Relaxed structures from a DFT study of an adlayer of CH3CH(CH3)O on Si/Ti-terminated C54-TiSi2(131) (axes a < b < c)

They can include metastable forms and reference structures, such as a clean host or a free molecule. Learned potentials proposed many of the starting structures, and made any amorphous part.

A slab (24 C, 56 H, 8 O, 48 Si and 24 Ti atoms), relaxed in rev-vdW-DF2 with the first 36 atoms held:
160
Lattice="11.2998 0 0 -0.3276 9.7828 0 0 0 27.5" pbc="T T F"
Ti 2.534 0.134 6.02
Si -0.004 1.211 6
Si 8.731 2.317 6.04
Ti 6.192 3.394 6.02
Si 3.653 4.472 6
Si 1.088 5.578 6.04
Ti 9.849 6.655 6.02
Si 7.311 7.733 6
Si 4.746 8.839 6.04
Si 6.667 0.95 6.575
Si 4.103 2.057 6.615
Ti 1.564 3.134 6.595
Si 10.325 4.211 6.575
Si 7.76 5.317 6.615
Ti 5.221 6.395 6.595
Si 2.682 7.472 6.575
Si 0.117 8.578 6.615
Ti 8.879 9.656 6.595
Si 4.083 0.167 8.302
Si 1.518 1.274 8.342
Ti 10.279 2.351 8.322
Si 7.74 3.428 8.302
Si 5.175 4.535 8.342
Ti 2.636 5.612 8.322
Si 0.098 6.689 8.302
Si 8.832 7.796 8.342
Ti 6.294 8.873 8.322
Si 8.189 1.013 8.918
Ti 5.651 2.09 8.898
Si 3.112 3.168 8.878
Si 0.547 4.274 8.918
Ti 9.308 5.351 8.898
Si 6.769 6.428 8.878
Si 4.204 7.535 8.918
Ti 1.666 8.612 8.898
Si 10.427 9.69 8.878
Si 0.487 2.381 10.583
Si 4.144 5.618 10.601
Ti 10.369 7.837 10.608
Si 7.823 8.9 10.581
Si 5.613 0.269 10.717
Ti 3.066 1.369 10.658
Si 1.604 6.769 10.659
Si 9.227 3.533 10.8
Ti 6.691 4.619 10.79
Ti 2.063 4.279 11.11
Ti 5.741 7.505 11.125
Si 3.226 8.677 11.076
Ti 9.723 1.012 11.213
Si 7.226 2.144 11.233
Si 10.886 5.421 11.229
Si 4.618 3.255 11.31
Si 0.668 9.713 11.279
Si 8.285 6.533 11.367
Ti 3.155 6.868 12.805
Si 0.687 7.685 12.798
Si 9.351 8.882 12.808
Si 2.08 2.441 12.906
Ti 7.168 0.425 13.038
Si 4.585 1.379 12.98
Ti 10.841 3.616 12.957
Si 8.392 4.624 12.997
Si -0.021 1.205 13.142
Si 5.361 5.597 13.057
Si 4.733 8.753 13.126
Si 7.167 7.728 13.194
Si 1.906 4.839 13.512
Ti 6.22 3.173 13.707
Ti 2.33 9.652 13.827
Ti 9.841 6.658 13.929
O 6.472 6.562 14.296
O 0.628 0.162 14.377
Si 8.771 2.648 14.389
O 0.358 4.936 14.445
Si 3.871 4.159 14.727
H 6.232 0.007 14.898
H 9.579 0.821 14.937
H 0.113 2.563 15.338
H 9.542 8.969 15.436
O 6.135 2.758 15.539
H 4.689 8.058 15.548
H 2.198 6.713 15.581
H 0.512 7.233 15.616
C 10.053 0.221 15.726
C 0.229 0.484 15.727
H 1.749 1.981 15.69
C 6.466 6.819 15.725
O 2.556 9.352 15.694
H 7.622 0.745 15.811
H 7.189 7.634 15.829
C 6.572 0.447 15.868
H 4.663 1.411 15.889
C 0.756 5.097 15.866
O 9.562 7.018 15.881
C 0.694 1.891 15.976
H 1.603 4.406 15.996
H 7.909 5.252 15.982
C 1.22 6.515 16.046
O 9.01 2.793 16.097
H 4.393 6.417 16.11
C 5.691 1.623 16.245
C 5.098 7.253 16.171
H 6.23 4.787 16.363
C 6.966 5.596 16.419
H 0.439 9.552 16.366
H 10.638 3.665 16.499
O 3.883 4.09 16.452
H 6.14 9.409 16.582
H 9.562 0.442 16.662
H 10.084 5.299 16.676
C 10.954 4.657 16.765
H 0.577 2.201 17.009
H 7.862 8.82 17.002
C 2.99 9.462 17.049
H 4.084 9.515 17.012
H 1.29 6.722 17.11
H 10.442 8.412 17.097
H 3.017 1.833 17.203
H 5.15 7.597 17.214
C 9.697 7.614 17.203
H 2.926 5.667 17.357
H 8.1 1.552 17.461
C 8.764 2.425 17.474
H 7.153 5.831 17.47
C 3.44 4.755 17.668
H 3.046 7.354 17.68
C 2.798 0.919 17.755
C 5.628 1.783 17.768
H 7.143 3.829 17.793
H 0.012 4.648 17.798
C 8.41 8.258 17.751
H 1.719 0.839 17.934
H 1.704 3.428 17.891
H 10.556 1.166 18.035
H 4.941 2.585 18.036
C 2.681 8.319 18.019
H 5.267 0.851 18.215
H 6.589 1.974 18.231
C 8.099 3.564 18.23
H 8.759 4.436 18.219
H 5.296 5.834 18.185
H 7.74 7.51 18.198
H 1.607 8.259 18.254
C 9.951 2.005 18.384
H -0.049 6.484 18.362
C 10.224 6.838 18.439
C 2.456 3.93 18.499
H 10.613 2.844 18.631
C 4.573 5.147 18.62
H 8.686 8.961 18.552
H 3.27 0.992 18.743
H 9.58 6.005 18.749
H 5.112 4.267 18.994
H 3.206 8.552 18.96
H 2.976 3.177 19.105
H 1.939 4.613 19.193
H 9.483 1.681 19.327
H 7.934 3.276 19.281
H 10.206 7.576 19.257
H 4.115 5.647 19.489

A slab (24 C, 56 H, 8 O, 48 Si and 24 Ti atoms), relaxed in rev-vdW-DF2 with the first 36 atoms held:
160
Lattice="11.2998 0 0 -0.3276 9.7828 0 0 0 27.5" pbc="T T F"
Ti 2.534 0.134 6.02
Si -0.004 1.211 6
Si 8.731 2.317 6.04
Ti 6.192 3.394 6.02
Si 3.653 4.472 6
Si 1.088 5.578 6.04
Ti 9.849 6.655 6.02
Si 7.311 7.733 6
Si 4.746 8.839 6.04
Si 6.667 0.95 6.575
Si 4.103 2.057 6.615
Ti 1.564 3.134 6.595
Si 10.325 4.211 6.575
Si 7.76 5.317 6.615
Ti 5.221 6.395 6.595
Si 2.682 7.472 6.575
Si 0.117 8.578 6.615
Ti 8.879 9.656 6.595
Si 4.083 0.167 8.302
Si 1.518 1.274 8.342
Ti 10.279 2.351 8.322
Si 7.74 3.428 8.302
Si 5.175 4.535 8.342
Ti 2.636 5.612 8.322
Si 0.098 6.689 8.302
Si 8.832 7.796 8.342
Ti 6.294 8.873 8.322
Si 8.189 1.013 8.918
Ti 5.651 2.09 8.898
Si 3.112 3.168 8.878
Si 0.547 4.274 8.918
Ti 9.308 5.351 8.898
Si 6.769 6.428 8.878
Si 4.204 7.535 8.918
Ti 1.666 8.612 8.898
Si 10.427 9.69 8.878
Si 5.614 0.207 10.569
Si 0.502 2.417 10.577
Si 7.824 8.916 10.604
Si 9.18 3.553 10.707
Si 4.175 5.771 10.652
Ti 10.352 7.851 10.681
Ti 3.082 1.302 10.833
Ti 6.679 4.652 10.816
Si 1.5 6.776 10.752
Si 4.582 3.299 10.883
Si 3.169 8.517 10.948
Si 7.153 2.104 11.051
Si 10.781 5.374 11.14
Si 0.597 9.779 11.191
Ti 9.688 1.099 11.318
Si 8.268 6.543 11.337
Ti 2.107 4.324 11.378
Ti 5.723 7.662 11.464
Si 5.121 1.886 12.819
Ti 10.782 3.491 12.833
Ti 7.094 0.25 12.889
Ti 3.124 6.788 12.94
Si 0.638 7.928 12.943
Si 9.357 8.914 12.904
Si 4.037 9.329 12.936
Si 1.89 2.342 12.988
Si 4.195 4.249 13.024
Si 8.268 4.696 13.131
Si 8.536 2.287 13.346
Si 0.88 5.474 13.382
Si 11.217 0.954 13.546
Si 5.713 5.965 13.614
Si 7.441 7.669 13.678
Ti 9.883 6.582 13.856
O 2.802 1.855 14.472
O 9.965 2.124 14.541
Ti 6.398 3.511 14.498
Ti 1.818 9.683 14.542
O 2.082 5.729 14.616
O 6.972 9.12 14.751
H 3.434 7.898 14.962
H 4.666 0.465 15.087
O 5.675 5.349 15.335
H 1.045 3.673 15.425
H 3.502 4.421 15.4
H 1.146 7.312 15.547
H 5.371 8.168 15.531
H 10.55 4.195 15.649
H 4.018 6.408 15.745
O 10.09 6.601 15.708
C 2.728 2.446 15.802
H 8.399 2.393 15.798
C 1.944 6.583 15.77
C 3.297 7.214 15.833
C 5.984 9.034 15.806
C 5.401 0.433 15.894
H 5.968 1.363 15.884
H 0.662 2.006 15.907
C 9.486 2.347 15.935
H 4.713 3.178 15.91
C 3.693 3.542 16.013
C 1.331 2.849 16.087
H 7.992 6.176 16.14
H 10.958 8.947 16.245
H 9.342 0.251 16.299
H 3.032 1.637 16.447
O 6.67 3.138 16.44
C 9.962 3.686 16.422
H 5.709 6.999 16.501
O 1.936 9.562 16.464
H 9.113 4.341 16.58
C 5.94 5.955 16.637
H 3.487 7.821 16.71
H 4.86 0.352 16.839
H 10.868 0.976 16.835
C 9.796 1.139 16.757
H 0.561 5.383 16.887
H 8.914 7.707 16.908
C 1.561 5.802 17.005
C 7.377 5.809 16.966
C 9.9 7.242 16.967
H 1.232 3.181 17.124
H 3.609 3.825 17.067
H 7.586 4.759 17.104
H 7.379 8.037 17.141
H 2.267 5.001 17.213
C 10.866 8.361 17.161
C 6.653 8.842 17.158
H 10.552 3.626 17.345
H 0.554 8.01 17.445
H 7.31 1.552 17.512
H 7.179 9.748 17.464
C 6.827 2.516 17.712
H 4.031 5.725 17.733
C 2.595 0.1 17.825
H 3.409 0.839 17.785
H 9.407 1.258 17.78
H 4.65 2.168 17.82
C 5.099 5.523 17.836
H 7.593 6.332 17.901
H 1.563 6.464 17.875
H 5.901 8.612 17.929
H 10.489 9 17.967
H 0.878 1.468 18.088
H 5.249 4.479 18.1
H 9.475 5.411 18.184
C 9.94 6.391 18.259
H 8.752 3.391 18.42
H 3.792 8.346 18.359
C 5.517 2.196 18.477
H 10.962 6.259 18.632
C 1.503 0.789 18.668
H 5.458 6.134 18.683
C 2.843 8.765 18.713
C 7.733 3.196 18.762
H 2.132 7.946 18.88
H 5.612 1.213 18.965
H 9.392 6.958 19.031
H 0.856 0.066 19.181
H 7.303 4.129 19.151
H 5.315 2.93 19.271
H 2.009 1.387 19.444
H 7.802 2.492 19.608
H 3.048 9.219 19.696

A slab (48 Si and 24 Ti atoms), relaxed in rev-vdW-DF2 with the first 36 atoms held:
72
Lattice="11.2998 0 0 -0.3276 9.7828 0 0 0 27.5" pbc="T T F"
Ti 2.534 0.134 6.02
Si -0.004 1.211 6
Si 8.731 2.317 6.04
Ti 6.192 3.394 6.02
Si 3.653 4.472 6
Si 1.088 5.578 6.04
Ti 9.849 6.655 6.02
Si 7.311 7.733 6
Si 4.746 8.839 6.04
Si 6.667 0.95 6.575
Si 4.103 2.057 6.615
Ti 1.564 3.134 6.595
Si 10.325 4.211 6.575
Si 7.76 5.317 6.615
Ti 5.221 6.395 6.595
Si 2.682 7.472 6.575
Si 0.117 8.578 6.615
Ti 8.879 9.656 6.595
Si 4.083 0.167 8.302
Si 1.518 1.274 8.342
Ti 10.279 2.351 8.322
Si 7.74 3.428 8.302
Si 5.175 4.535 8.342
Ti 2.636 5.612 8.322
Si 0.098 6.689 8.302
Si 8.832 7.796 8.342
Ti 6.294 8.873 8.322
Si 8.189 1.013 8.918
Ti 5.651 2.09 8.898
Si 3.112 3.168 8.878
Si 0.547 4.274 8.918
Ti 9.308 5.351 8.898
Si 6.769 6.428 8.878
Si 4.204 7.535 8.918
Ti 1.666 8.612 8.898
Si 10.427 9.69 8.878
Si 0.514 2.392 10.625
Si 4.173 5.653 10.626
Si 7.83 8.913 10.625
Si 5.603 0.26 10.682
Ti 3.045 1.329 10.684
Si 9.261 3.521 10.681
Ti 6.702 4.591 10.685
Si 1.619 6.78 10.68
Ti 10.36 7.85 10.683
Ti 9.731 1.043 11.209
Si 7.23 2.148 11.183
Ti 2.089 4.303 11.204
Si 10.888 5.408 11.183
Ti 5.746 7.565 11.207
Si 3.245 8.67 11.183
Si 0.949 0.003 11.283
Si 4.609 3.263 11.279
Si 8.267 6.525 11.284
Ti 7.133 0.283 12.893
Si 4.682 1.288 12.906
Ti 10.79 3.544 12.893
Si 8.341 4.549 12.907
Ti 3.148 6.805 12.893
Si 0.701 7.806 12.9
Si 1.974 2.473 12.965
Si 5.634 5.734 12.969
Si 9.292 8.991 12.967
Ti 2.553 0.006 13.447
Ti 6.212 3.267 13.447
Ti 9.874 6.527 13.449
Si -0.036 1.051 13.488
Si 8.744 2.111 13.52
Si 3.621 4.311 13.482
Si 1.107 5.367 13.521
Si 7.28 7.575 13.487
Si 4.758 8.633 13.518
